Relaxed crystal structures

Al2Ge2Te5 (P-3m1), relaxed in r2SCAN+D4:
{"group": "P-3m1", "cell": {"a": 4.2, "c": 17.84}, "sites": [["Te", "1a", 0, 0, 0], ["Ge", "2d", "1/3", "2/3", 0.0977], ["Te", "2d", "2/3", "1/3", 0.1887], ["Al", "2d", "2/3", "1/3", 0.331], ["Te", "2d", "1/3", "2/3", 0.3972]]}

Ge2Si5H2 (Cmcm), relaxed in r2SCAN+D4:
{"group": "Cmcm", "cell": {"a": 31.349, "b": 5.445, "c": 3.889}, "sites": [["Si", "4c", 0, 0.1229, 0.25], ["Si", "8g", 0.0605, 0.3775, 0.25], ["Ge", "8g", 0.1237, 0.1328, 0.25], ["Si", "8g", 0.1868, 0.3792, 0.25], ["H", "8g", 0.2237, 0.2062, 0.25]]}

Ge2Si5H2 (Aem2), relaxed in r2SCAN+D4:
{"group": "Aem2", "cell": {"a": 16.435, "b": 3.885, "c": 34.837}, "sites": [["H", "4c", 0.0664, 0.25, 0.0239], ["H", "4c", 0.4048, 0.25, 0.0219], ["H", "4c", 0.7405, 0.25, 0.0218], ["Si", "4c", 0.1246, 0.25, 0.0568], ["Si", "4c", 0.4598, 0.25, 0.0561], ["Si", "4c", 0.7952, 0.25, 0.056], ["Ge", "4c", 0.044, 0.25, 0.1136], ["Ge", "4c", 0.3768, 0.25, 0.1123], ["Ge", "4c", 0.7115, 0.25, 0.1123], ["Si", "4c", 0.1264, 0.25, 0.1698], ["Si", "4c", 0.4593, 0.25, 0.169], ["Si", "4c", 0.7924, 0.25, 0.1695], ["Si", "4c", 0.0406, 0.25, 0.2236], ["Si", "4c", 0.3745, 0.25, 0.2234], ["Si", "4c", 0.7067, 0.25, 0.2234], ["Ge", "4c", 0.1231, 0.25, 0.2801], ["Ge", "4c", 0.456, 0.25, 0.2802], ["Ge", "4c", 0.7887, 0.25, 0.2802], ["Si", "4c", 0.0406, 0.25, 0.3365], ["Si", "4c", 0.3731, 0.25, 0.3365], ["Si", "4c", 0.7076, 0.25, 0.3373], ["Si", "4c", 0.1242, 0.25, 0.391], ["Si", "4c", 0.7946, 0.25, 0.3908], ["Si", "4c", 0.0403, 0.25, 0.4456], ["H", "4c", 0.4278, 0.25, 0.3708], ["H", "4c", 0.7437, 0.25, 0.4264], ["H", "4c", 0.0952, 0.25, 0.4797]]}

Ge2Si5H2 (Cm), relaxed in r2SCAN+D4:
{"group": "Cm", "cell": {"a": 33.647, "b": 3.886, "c": 17.078, "beta": 87.06}, "sites": [["H", "2a", 0, 0, 0], ["H", "2a", 0.2039, 0, -0.0044], ["H", "2a", 0.4069, 0, -0.0022], ["H", "2a", 0.6094, 0, -0.0037], ["H", "2a", 0.8075, 0, -0.0054], ["Si", "2a", 0.2023, 0, 0.0832], ["Si", "2a", 0.4038, 0, 0.0854], ["Si", "2a", 0.6038, 0, 0.0836], ["Si", "2a", 0.8047, 0, 0.0822], ["Si", "2a", 1.0021, 0, 0.0869], ["Si", "2a", 0.0687, 0, 0.1254], ["Ge", "2a", 0.269, 0, 0.1262], ["Si", "2a", 0.4685, 0, 0.1316], ["Si", "2a", 0.6688, 0, 0.1288], ["Si", "2a", 0.8693, 0, 0.1284], ["Si", "2a", 0.0652, 0, 0.264], ["Si", "2a", 0.2653, 0, 0.2663], ["Si", "2a", 0.465, 0, 0.2685], ["Si", "2a", 0.6655, 0, 0.266], ["Si", "2a", 0.8652, 0, 0.2662], ["Ge", "2a", 0.1306, 0, 0.312], ["Ge", "2a", 0.3307, 0, 0.3133], ["Ge", "2a", 0.5309, 0, 0.3129], ["Ge", "2a", 0.7309, 0, 0.3134], ["Ge", "2a", 0.9304, 0, 0.3149], ["Ge", "2a", 0.1271, 0, 0.4554], ["Ge", "2a", 0.3269, 0, 0.4567], ["Ge", "2a", 0.5271, 0, 0.4567], ["Ge", "2a", 0.727, 0, 0.4567], ["Ge", "2a", 0.9268, 0, 0.458], ["Si", "2a", 0.1924, 0, 0.5034], ["Si", "2a", 0.3921, 0, 0.5046], ["Si", "2a", 0.5927, 0, 0.5029], ["Si", "2a", 0.7924, 0, 0.5041], ["Si", "2a", 0.9925, 0, 0.5043], ["Si", "2a", 0.1889, 0, 0.641], ["Si", "2a", 0.3881, 0, 0.6419], ["Si", "2a", 0.5897, 0, 0.64], ["Si", "2a", 0.7886, 0, 0.6418], ["Si", "2a", 0.9881, 0, 0.6421], ["Ge", "2a", 0.0545, 0, 0.6873], ["Si", "2a", 0.2542, 0, 0.6851], ["Si", "2a", 0.4536, 0, 0.685], ["Si", "2a", 0.6548, 0, 0.6849], ["Si", "2a", 0.8539, 0, 0.6859], ["H", "2a", 0.2517, 0, 0.7728], ["H", "2a", 0.4508, 0, 0.7726], ["H", "2a", 0.6527, 0, 0.7725], ["H", "2a", 0.8517, 0, 0.7736], ["Si", "2a", 0.0579, 0, 0.8265], ["Si", "2a", 0.5315, 0, 0.885], ["H", "2a", 0.4873, 0, 0.8848], ["H", "2a", 0.5424, 0, 0.9681], ["H", "2a", 0.1013, 0, 0.8409]]}

Ge2Si5H2 (Cm), relaxed in r2SCAN+D4:
{"group": "Cm", "cell": {"a": 33.639, "b": 3.884, "c": 17.846, "beta": 78.43}, "sites": [["H", "2a", 0, 0, 0], ["H", "2a", 0.1959, 0, -0.0023], ["H", "2a", 0.3957, 0, -0.0005], ["H", "2a", 0.5966, 0, -0.0003], ["H", "2a", 0.7997, 0, -0.0034], ["Si", "2a", 0.1873, 0, 0.0832], ["Si", "2a", 0.3883, 0, 0.0849], ["Si", "2a", 0.5879, 0, 0.0853], ["Si", "2a", 0.7899, 0, 0.082], ["Si", "2a", 0.9889, 0, 0.0853], ["Si", "2a", 0.0505, 0, 0.1287], ["Ge", "2a", 0.2508, 0, 0.1251], ["Si", "2a", 0.4508, 0, 0.1261], ["Si", "2a", 0.6501, 0, 0.127], ["Si", "2a", 0.8508, 0, 0.1277], ["Si", "2a", 0.0362, 0, 0.2626], ["Si", "2a", 0.2363, 0, 0.2617], ["Si", "2a", 0.4364, 0, 0.2608], ["Si", "2a", 0.6363, 0, 0.2614], ["Si", "2a", 0.8361, 0, 0.2617], ["Ge", "2a", 0.0981, 0, 0.3081], ["Ge", "2a", 0.2979, 0, 0.3078], ["Ge", "2a", 0.4979, 0, 0.3082], ["Ge", "2a", 0.6981, 0, 0.3074], ["Ge", "2a", 0.8981, 0, 0.307], ["Ge", "2a", 0.0832, 0, 0.448], ["Ge", "2a", 0.2831, 0, 0.4475], ["Ge", "2a", 0.483, 0, 0.4481], ["Ge", "2a", 0.6832, 0, 0.4472], ["Ge", "2a", 0.8831, 0, 0.4469], ["Si", "2a", 0.1451, 0, 0.4934], ["Si", "2a", 0.3449, 0, 0.4932], ["Si", "2a", 0.5449, 0, 0.4942], ["Si", "2a", 0.7449, 0, 0.4936], ["Si", "2a", 0.9447, 0, 0.4935], ["Si", "2a", 0.1311, 0, 0.6275], ["Si", "2a", 0.3305, 0, 0.6274], ["Si", "2a", 0.5313, 0, 0.6284], ["Si", "2a", 0.7307, 0, 0.6279], ["Si", "2a", 0.9299, 0, 0.6274], ["Ge", "2a", 0.9923, 0, 0.6739], ["Si", "2a", 0.193, 0, 0.6705], ["Si", "2a", 0.3924, 0, 0.6704], ["Si", "2a", 0.5935, 0, 0.6701], ["Si", "2a", 0.7928, 0, 0.6702], ["H", "2a", 0.1837, 0, 0.7561], ["H", "2a", 0.383, 0, 0.7559], ["H", "2a", 0.585, 0, 0.7556], ["H", "2a", 0.7838, 0, 0.7557], ["Si", "2a", 0.971, 0, 0.8104], ["Si", "2a", 0.4893, 0, 0.8684], ["H", "2a", 0.5332, 0, 0.8703], ["H", "2a", 0.4663, 0, 0.9487], ["H", "2a", 0.9257, 0, 0.8251]]}

Ge2Si5H2 (Pm), relaxed in r2SCAN+D4:
{"group": "Pm", "cell": {"a": 20.177, "b": 3.884, "c": 20.732, "beta": 91.44}, "sites": [["H", "1a", 0, 0, 0], ["H", "1b", 0.1668, 0.5, 0.0008], ["H", "1a", 0.3278, 0, 0.0014], ["H", "1b", 0.5016, 0.5, 0.0007], ["H", "1a", 0.6647, 0, -0.0005], ["H", "1b", 0.8331, 0.5, -0.0008], ["Si", "1a", 0.0012, 0, 0.0721], ["Si", "1b", 0.1678, 0.5, 0.0729], ["Si", "1a", 0.3331, 0, 0.0734], ["Si", "1b", 0.5013, 0.5, 0.0727], ["Si", "1a", 0.6673, 0, 0.0717], ["Si", "1b", 0.8345, 0.5, 0.0713], ["Si", "1a", 0.1131, 0, 0.1086], ["Si", "1b", 0.2793, 0.5, 0.11], ["Si", "1a", 0.4459, 0, 0.1075], ["Si", "1b", 0.6132, 0.5, 0.1082], ["Si", "1a", 0.7796, 0, 0.1069], ["Si", "1b", 0.9464, 0.5, 0.1077], ["Si", "1a", 0.116, 0, 0.2218], ["Si", "1b", 0.2824, 0.5, 0.2231], ["Si", "1a", 0.4489, 0, 0.2212], ["Si", "1b", 0.616, 0.5, 0.2212], ["Si", "1a", 0.7826, 0, 0.2202], ["Si", "1b", 0.9493, 0.5, 0.2209], ["Ge", "1a", 0.2279, 0, 0.2619], ["Ge", "1b", 0.3948, 0.5, 0.261], ["Ge", "1a", 0.5612, 0, 0.2597], ["Ge", "1b", 0.7283, 0.5, 0.2593], ["Ge", "1a", 0.8945, 0, 0.2594], ["Ge", "1b", 0.0613, 0.5, 0.2603], ["Ge", "1a", 0.231, 0, 0.38], ["Ge", "1b", 0.3978, 0.5, 0.3793], ["Ge", "1a", 0.5645, 0, 0.3777], ["Ge", "1b", 0.7313, 0.5, 0.3771], ["Ge", "1a", 0.8974, 0, 0.3773], ["Ge", "1b", 0.0643, 0.5, 0.3783], ["Si", "1a", 0.0093, 0, 0.4164], ["Si", "1b", 0.1761, 0.5, 0.4185], ["Si", "1a", 0.3433, 0, 0.4187], ["Si", "1b", 0.5103, 0.5, 0.417], ["Si", "1a", 0.6769, 0, 0.4157], ["Si", "1b", 0.8431, 0.5, 0.4164], ["Si", "1a", 0.0111, 0, 0.5294], ["Si", "1b", 0.1773, 0.5, 0.5318], ["Si", "1a", 0.3463, 0, 0.5321], ["Si", "1b", 0.5151, 0.5, 0.5299], ["Si", "1a", 0.6802, 0, 0.5288], ["Si", "1b", 0.8457, 0.5, 0.5296], ["Si", "1a", 0.1223, 0, 0.5664], ["Ge", "1b", 0.2906, 0.5, 0.5709], ["Ge", "1a", 0.46, 0, 0.5695], ["Si", "1b", 0.6266, 0.5, 0.566], ["Si", "1a", 0.7915, 0, 0.5655], ["Si", "1b", 0.9572, 0.5, 0.5657], ["H", "1a", 0.1217, 0, 0.6383], ["H", "1a", 0.7934, 0, 0.6376], ["H", "1b", 0.9594, 0.5, 0.6378], ["Ge", "1b", 0.2972, 0.5, 0.6889], ["Si", "1a", 0.4675, 0, 0.6848], ["Si", "1b", 0.6312, 0.5, 0.679], ["Si", "1a", 0.2516, 0, 0.7364], ["Ge", "1b", 0.4138, 0.5, 0.725], ["Si", "1a", 0.5797, 0, 0.7172], ["H", "1a", 0.178, 0, 0.7336], ["H", "1a", 0.2726, 0, 0.8058], ["H", "1b", 0.7024, 0.5, 0.7008], ["H", "1a", 0.5838, 0, 0.7892], ["Si", "1b", 0.4125, 0.5, 0.8408], ["Si", "1a", 0.4563, 0, 0.8884], ["H", "1a", 0.5299, 0, 0.8892], ["H", "1a", 0.435, 0, 0.9565], ["H", "1b", 0.3411, 0.5, 0.8579]]}
